Relaxed point defects in ThTl2F6 (P-62m)

Each is one defect in a periodic cell, named by the atoms that it adds and removes. Nearby atoms may have rearranged, and its site needn't be the most stable one. Unless it was free, the lattice is the bulk crystal's, which may come from another functional.

O in place of one F atom (F35OTh6Tl12, charge -1), loosely relaxed in r2SCAN+rVV10:
54
Lattice="3.4051 -5.8977 7.6404 -6.8101 0 7.6404 -3.4051 -5.8977 -7.6404" pbc="T T T"
Th -3.334 -5.899 -3.905
F -2.29 -7.986 -3.795
F -5.666 -5.897 -3.802
F -2.28 -3.819 -3.797
F -4.134 -7.214 -1.895
F -1.875 -5.903 -1.949
F -4.134 -4.584 -1.896
F -2.226 -7.865 -0.013
F -5.704 -5.904 -0.02
Th -3.405 -5.895 -0.039
F -2.224 -3.932 -0.014
Th -10.147 -5.899 0.095
F -0.839 -10.444 1.917
Tl -3.429 -9.825 1.904
Tl 0.001 -7.866 1.917
Tl -6.957 -7.757 1.905
F -4.154 -7.193 1.883
O -8.782 -5.903 1.913
F -1.902 -5.9 1.905
F -4.158 -4.605 1.881
Tl -6.972 -4.044 1.908
Tl 0.005 -3.929 1.918
Tl -3.437 -1.972 1.903
F -0.841 -1.358 1.92
F -2.283 -7.883 3.802
F -5.698 -5.903 3.798
Th -3.415 -5.894 3.804
F 1.129 -5.901 3.832
F -2.282 -3.912 3.801
F -5.595 -9.854 3.862
F -5.594 -1.938 3.859
Tl -3.35 -9.84 5.714
Tl -6.793 -7.896 5.728
Tl 0.038 -7.849 5.746
F -4.158 -7.201 5.722
F -1.908 -5.898 5.696
F -4.163 -4.597 5.722
Tl -6.794 -3.905 5.727
Tl 0.046 -3.944 5.745
Tl -3.355 -1.961 5.713
F -5.696 -9.709 7.628
F -2.233 -7.847 7.607
F -5.683 -5.905 7.644
Th -3.397 -5.896 7.639
F 1.151 -5.905 7.638
F -2.243 -3.941 7.609
F -5.704 -2.095 7.624
F -1.893 -5.897 9.548
F -4.134 -7.198 9.566
F -4.139 -4.598 9.565
Th -3.389 -5.894 11.495
F -4.132 -7.211 13.355
F -1.864 -5.902 13.438
F -4.135 -4.59 13.36

O in place of one F atom (F35OTh6Tl12, charge +1), loosely relaxed in r2SCAN+rVV10:
54
Lattice="3.4051 -5.8977 7.6404 -6.8101 0 7.6404 -3.4051 -5.8977 -7.6404" pbc="T T T"
F -5.467 -5.978 -3.966
Th -3.192 -6.115 -3.861
F -2.174 -4.061 -3.764
F -2.133 -8.158 -3.721
F -4.134 -7.357 -1.977
F -4.153 -4.765 -1.902
F -1.891 -6.053 -1.824
F -2.375 -8.043 0.048
Th -3.532 -6.07 -0.011
Th -9.95 -6.026 -0.019
F -5.856 -6.274 0.062
F -2.392 -4.087 0.052
F -0.562 -1.445 1.838
F -0.37 -10.633 1.882
Tl -6.793 -7.797 1.904
F -4.434 -7.452 1.94
O -8.267 -6.299 1.934
F -2.098 -6.138 1.917
F -4.347 -4.791 1.875
Tl -3.487 -1.993 1.875
Tl -3.088 -9.945 1.97
Tl 0.048 -7.867 1.981
Tl -0.205 -4.077 1.952
Tl -6.952 -3.949 2.023
F -6.025 -9.248 3.521
F -5.652 -1.701 3.64
F -2.44 -4.016 3.669
F -5.864 -6.23 3.756
Th -3.547 -5.983 3.829
F -2.294 -7.892 3.939
F 1.106 -5.896 3.877
F -5.197 -11.603 5.532
Tl -3.42 -1.936 5.484
F -4.318 -4.558 5.622
F -7.456 -10.453 5.787
Tl 0.005 -7.818 5.835
F -4.182 -7.146 5.842
F -2.014 -5.708 5.752
Tl 0.132 -4.008 5.791
Tl -6.952 -3.921 5.794
Tl -3.262 -9.708 5.87
Tl -6.765 -7.878 5.911
F -5.446 -2.115 7.455
Th -3.488 -5.658 7.639
F -5.399 -9.936 7.679
F -2.232 -7.567 7.677
F 1.369 -5.957 7.676
F -5.755 -5.766 7.657
F -2.67 -3.356 7.892
F -4.194 -6.952 9.509
F -1.961 -5.525 9.501
F -4.336 -4.332 9.562
Th -3.436 -5.691 11.418
F -4.017 -7.141 13.296

O in place of one F atom (F35OTh6Tl12, atomic moments summing to 0.8 μB), loosely relaxed in r2SCAN+rVV10:
54
Lattice="3.4051 -5.8977 7.6404 -6.8101 0 7.6404 -3.4051 -5.8977 -7.6404" pbc="T T T"
F -5.629 -5.905 -3.862
F -2.272 -7.897 -3.79
Th -3.342 -5.852 -3.838
F -2.178 -3.86 -3.808
F -4.167 -7.162 -1.886
F -1.897 -5.878 -1.891
F -4.142 -4.553 -1.938
F -2.297 -7.828 0.009
Th -10.144 -5.861 0.006
F -5.769 -5.773 0.025
Th -3.454 -5.845 -0.015
F -2.298 -3.88 0.009
F -0.709 -10.446 1.904
Tl -3.414 -9.823 1.893
Tl -6.875 -7.903 1.897
Tl -0.01 -7.811 1.92
F -4.221 -7.143 1.886
O -8.537 -5.853 1.908
F -1.97 -5.829 1.905
F -4.274 -4.526 1.903
Tl -6.966 -4.2 1.903
Tl 0.013 -3.929 1.924
Tl -3.364 -1.966 1.9
F -0.635 -1.272 1.904
F -5.631 -9.905 3.789
F -2.322 -7.835 3.764
Th -3.466 -5.86 3.808
F 1.132 -5.947 3.812
F -5.781 -5.793 3.764
F -2.319 -3.887 3.822
F -5.624 -2.048 3.836
Tl -3.389 -9.816 5.636
Tl -6.848 -7.875 5.728
Tl 0.022 -7.824 5.74
F -4.208 -7.204 5.672
F -1.934 -5.919 5.691
Tl -3.388 -2 5.712
F -4.186 -4.614 5.76
Tl -6.807 -3.906 5.784
Tl 0.014 -3.924 5.758
F -5.596 -9.757 7.607
F -2.278 -7.955 7.593
Th -3.408 -5.979 7.634
F 1.186 -5.878 7.648
F -2.24 -4.015 7.63
F -5.642 -2.001 7.644
F -5.696 -5.992 7.666
F -1.893 -5.976 9.529
F -4.167 -4.696 9.538
F -4.12 -7.342 9.557
Th -3.387 -5.971 11.453
F -4.121 -4.604 13.34
F -4.126 -7.212 13.38
F -1.862 -5.926 13.364

O in place of one F atom (F35OTh6Tl12, charge +3), loosely relaxed in r2SCAN+rVV10:
54
Lattice="3.4051 -5.8977 7.6404 -6.8101 0 7.6404 -3.4051 -5.8977 -7.6404" pbc="T T T"
F -5.456 -6.009 -4.09
F -1.874 -4.16 -3.872
Th -3.23 -6.105 -3.834
F -2.218 -8.133 -3.726
F -4.189 -7.313 -1.981
F -4.147 -4.714 -2.03
F -1.933 -5.975 -1.79
Th -9.86 -5.941 -0.059
F -5.93 -6.352 -0.005
Th -3.604 -6.007 -0.038
F -2.414 -7.931 0.106
F -2.602 -3.966 0.066
Tl -6.812 -7.954 1.637
F -0.235 -10.584 1.844
F -4.63 -4.722 1.8
Tl -3.572 -2.068 1.816
F -0.307 -1.379 1.76
Tl -3.1 -9.972 1.927
F -2.23 -5.978 1.898
Tl -0.053 -7.771 1.996
F -4.558 -7.336 2.031
O -8.01 -6.25 2.031
Tl -0.262 -4.021 1.954
Tl -6.936 -4.466 2.253
F -6.056 -2.866 3.175
F -6.156 -9.187 3.51
F -2.48 -3.971 3.679
F -2.278 -7.806 3.874
Th -3.559 -5.932 3.872
F -5.892 -5.793 3.949
F 1.028 -5.573 3.959
Tl -3.404 -1.948 5.352
Tl -3.252 -9.7 5.716
Tl 0.038 -7.81 5.81
F -4.204 -7.169 5.803
F -2.007 -5.781 5.798
F -4.248 -4.558 5.787
F -7.348 -10.345 5.912
Tl -6.832 -7.739 5.894
Tl 0.07 -3.956 5.932
Tl -6.9 -3.897 5.944
F -5.157 -1.967 7.545
F -2.325 -7.741 7.732
F 1.509 -5.983 7.661
F -5.745 -5.912 7.715
Th -3.494 -5.806 7.683
F -4.883 -10.078 7.941
F -2.509 -3.488 7.87
F -4.36 -4.247 9.454
F -4.254 -6.897 9.701
F -2.014 -5.64 9.66
Th -3.554 -5.501 11.443
F -1.782 -5.702 12.993
F -3.898 -7.075 13.203

O in place of one F atom (F35OTh6Tl12, charge +2, atomic moments summing to 0.8 μB), loosely relaxed in r2SCAN+rVV10:
54
Lattice="3.4051 -5.8977 7.6404 -6.8101 0 7.6404 -3.4051 -5.8977 -7.6404" pbc="T T T"
F -5.465 -5.979 -4.003
F -1.934 -4.105 -3.885
F -2.07 -8.069 -3.818
Th -3.217 -6.065 -3.828
F -4.131 -7.313 -1.986
F -4.107 -4.702 -1.998
F -1.894 -6.012 -1.797
F -5.888 -6.097 -0.017
Th -9.971 -5.981 -0.038
Th -3.576 -6.009 -0.012
F -2.451 -7.992 0.081
F -2.487 -4.008 0.056
Tl -6.91 -7.965 1.829
Tl -3.478 -1.957 1.822
F -0.419 -1.396 1.831
F -0.329 -10.609 1.888
F -2.164 -6.041 1.901
F -4.459 -4.669 1.894
Tl -0.219 -4.061 1.934
Tl -3.181 -9.856 1.976
Tl 0.005 -7.845 1.98
F -4.572 -7.317 1.967
O -8.089 -6.249 1.968
Tl -6.947 -4.298 2.023
F -6.077 -9.281 3.464
F -2.403 -3.987 3.701
F -5.755 -1.88 3.664
Th -3.564 -5.923 3.85
F -2.331 -7.842 3.877
F -5.885 -5.905 3.881
F 1.109 -5.918 3.891
Tl -3.407 -1.937 5.436
F -4.248 -4.545 5.726
F -7.43 -10.471 5.786
Tl -3.274 -9.733 5.778
Tl -0.005 -7.849 5.811
F -4.204 -7.164 5.801
F -1.997 -5.757 5.793
Tl -6.873 -3.955 5.845
Tl 0.122 -4.011 5.784
Tl -6.803 -7.851 5.883
Th -3.493 -5.787 7.649
F -5.28 -2.015 7.607
F -2.283 -7.725 7.689
F -5.761 -5.869 7.659
F 1.385 -5.93 7.705
F -5.235 -9.993 7.772
F -2.644 -3.398 7.943
F -4.213 -7.083 9.526
F -1.985 -5.633 9.524
F -4.369 -4.423 9.537
Th -3.445 -5.798 11.408
F -1.806 -5.748 13.144
F -4.003 -7.172 13.361
